Relaxed surfaces of CoNi3As8 (R-3)

Miller indices refer to the conventional cell with roughly a = 8.1 Å, c = 10.0 Å. A slab's termination, or an adsorbate's site, needn't be the most stable one. Unless it was free, the lattice is the bulk crystal's, which may come from another functional.

A (10-11) slab (16 As, 2 Co and 6 Ni atoms), relaxed in r2SCAN with the first 16 atoms held:
24
Lattice="5.7391 0 0 0.023 5.7391 0 0 0 24.049" pbc="T T F"
As 2.101 1.763 6.001
As 0.89 4.636 5.973
Ni 0.065 2.632 6.673
Ni 2.931 5.494 6.67
As 5.098 0.472 7.117
As 3.624 3.343 7.105
As 2.187 0.735 8.68
As 0.736 3.641 8.666
Co 0.046 0.046 9.358
Ni 2.927 2.915 9.358
As 5.119 2.19 10.05
As 3.667 5.096 10.036
As 2.235 2.226 11.53
As 0.767 5.115 11.499
Ni 2.927 0.057 12.228
Ni 0.069 2.927 12.228
As 5.089 0.768 12.895
As 3.667 3.672 12.866
As 2.172 0.661 14.498
As 0.757 3.546 14.504
Ni 2.936 2.791 14.917
Co 0.043 5.683 14.925
As 4.971 1.935 15.539
As 3.769 4.817 15.49

A (10-11) slab (16 As, 2 Co and 6 Ni atoms), relaxed in r2SCAN with the first 16 atoms held:
24
Lattice="5.7391 0 0 0.023 5.7391 0 0 0 24.049" pbc="T T F"
As 4.974 1.913 5.952
As 3.768 4.796 6.006
Ni 2.932 2.767 6.587
Co 0.05 5.658 6.581
As 2.185 0.634 7.036
As 0.744 3.52 7.027
As 5.11 0.738 8.593
As 3.642 3.627 8.624
Ni 2.927 0.057 9.321
Ni 0.069 2.927 9.321
As 2.235 2.226 10.019
As 0.767 5.115 10.05
As 5.119 2.19 11.499
As 3.667 5.096 11.513
Co 0.046 0.046 12.191
Ni 2.927 2.915 12.191
As 2.158 0.787 12.829
As 0.776 3.691 12.83
As 5.093 0.485 14.422
As 3.641 3.358 14.429
Ni 0.077 2.645 14.827
Ni 2.933 5.506 14.839
As 2.103 1.772 15.502
As 0.902 4.643 15.532

A (10-11) slab with Cl added as an adsorbate (16 As, 1 Cl, 2 Co and 6 Ni atoms), relaxed in r2SCAN with the first 16 atoms held:
25
Lattice="5.7391 0 0 0.023 5.7391 0 0 0 24.049" pbc="T T F"
As 2.101 1.763 6.001
As 0.89 4.636 5.973
Ni 0.065 2.632 6.673
Ni 2.931 5.494 6.67
As 5.098 0.472 7.117
As 3.624 3.343 7.105
As 2.187 0.735 8.68
As 0.736 3.641 8.666
Co 0.046 0.046 9.358
Ni 2.927 2.915 9.358
As 5.119 2.19 10.05
As 3.667 5.096 10.036
As 2.235 2.226 11.53
As 0.767 5.115 11.499
Ni 2.927 0.057 12.228
Ni 0.069 2.927 12.228
As 5.106 0.75 12.883
As 3.664 3.68 12.857
As 0.785 3.579 14.432
As 2.196 0.699 14.504
Ni 2.949 2.842 14.943
Co 0.062 5.722 14.939
As 3.774 4.864 15.523
As 5.035 2.016 15.581
Cl 5.435 2.233 17.741

A (10-11) slab with Cl added as an adsorbate (16 As, 1 Cl, 2 Co and 6 Ni atoms), relaxed in r2SCAN with the first 16 atoms held:
25
Lattice="5.7391 0 0 0.023 5.7391 0 0 0 24.049" pbc="T T F"
As 2.101 1.763 6.001
As 0.89 4.636 5.973
Ni 0.065 2.632 6.673
Ni 2.931 5.494 6.67
As 5.098 0.472 7.117
As 3.624 3.343 7.105
As 2.187 0.735 8.68
As 0.736 3.641 8.666
Co 0.046 0.046 9.358
Ni 2.927 2.915 9.358
As 5.119 2.19 10.05
As 3.667 5.096 10.036
As 2.235 2.226 11.53
As 0.767 5.115 11.499
Ni 2.927 0.057 12.228
Ni 0.069 2.927 12.228
As 3.679 3.674 12.827
As 5.093 0.739 12.951
As 2.175 0.728 14.433
As 0.744 3.611 14.44
Ni 2.918 2.864 14.892
Co 0.051 0.009 15.141
As 4.945 2.065 15.509
As 3.725 4.887 15.467
Cl 1.052 5.359 17.129

A (10-11) slab with Cl added as an adsorbate (16 As, 1 Cl, 2 Co and 6 Ni atoms), relaxed in r2SCAN with the first 16 atoms held:
25
Lattice="5.7391 0 0 0.023 5.7391 0 0 0 24.049" pbc="T T F"
As 4.974 1.913 5.952
As 3.768 4.796 6.006
Ni 2.932 2.767 6.587
Co 0.05 5.658 6.581
As 2.185 0.634 7.036
As 0.744 3.52 7.027
As 5.11 0.738 8.593
As 3.642 3.627 8.624
Ni 2.927 0.057 9.321
Ni 0.069 2.927 9.321
As 2.235 2.226 10.019
As 0.767 5.115 10.05
As 5.119 2.19 11.499
As 3.667 5.096 11.513
Co 0.046 0.046 12.191
Ni 2.927 2.915 12.191
As 0.764 3.674 12.749
As 2.173 0.793 12.806
As 5.061 0.649 14.369
As 3.629 3.485 14.422
Ni 0.09 2.785 14.859
Ni 2.934 5.665 14.886
As 0.858 4.843 15.492
As 2.131 1.937 15.601
Cl 0.488 4.942 17.66

A (10-11) slab (16 As, 2 Co and 6 Ni atoms), relaxed in HSE06+D4 with the first 16 atoms held:
24
Lattice="5.7391 0 0 0.023 5.7391 0 0 0 24.049" pbc="T T F"
As 2.101 1.763 6.001
As 0.89 4.636 5.973
Ni 0.065 2.632 6.673
Ni 2.931 5.494 6.67
As 5.098 0.472 7.117
As 3.624 3.343 7.105
As 2.187 0.735 8.68
As 0.736 3.641 8.666
Co 0.046 0.046 9.358
Ni 2.927 2.915 9.358
As 5.119 2.19 10.05
As 3.667 5.096 10.036
As 2.235 2.226 11.53
As 0.767 5.115 11.499
Ni 2.927 0.057 12.228
Ni 0.069 2.927 12.228
As 5.06 0.774 12.832
As 3.692 3.697 12.806
As 2.127 0.628 14.412
As 0.76 3.528 14.444
Ni 2.889 2.737 14.828
Co 5.755 5.64 14.839
As 4.928 1.911 15.323
As 3.722 4.761 15.329

A (10-11) slab with Cl added as an adsorbate (16 As, 1 Cl, 2 Co and 6 Ni atoms), relaxed in HSE06+D4 with the first 16 atoms held:
25
Lattice="5.7391 0 0 0.023 5.7391 0 0 0 24.049" pbc="T T F"
As 2.101 1.763 6.001
As 0.89 4.636 5.973
Ni 0.065 2.632 6.673
Ni 2.931 5.494 6.67
As 5.098 0.472 7.117
As 3.624 3.343 7.105
As 2.187 0.735 8.68
As 0.736 3.641 8.666
Co 0.046 0.046 9.358
Ni 2.927 2.915 9.358
As 5.119 2.19 10.05
As 3.667 5.096 10.036
As 2.235 2.226 11.53
As 0.767 5.115 11.499
Ni 2.927 0.057 12.228
Ni 0.069 2.927 12.228
As 5.087 0.757 12.821
As 3.697 3.697 12.817
As 2.126 0.672 14.409
As 0.763 3.531 14.393
Ni 2.889 2.767 14.875
Co 5.755 5.684 14.855
As 3.701 4.804 15.32
As 4.971 1.976 15.452
Cl 5.348 2.092 17.608
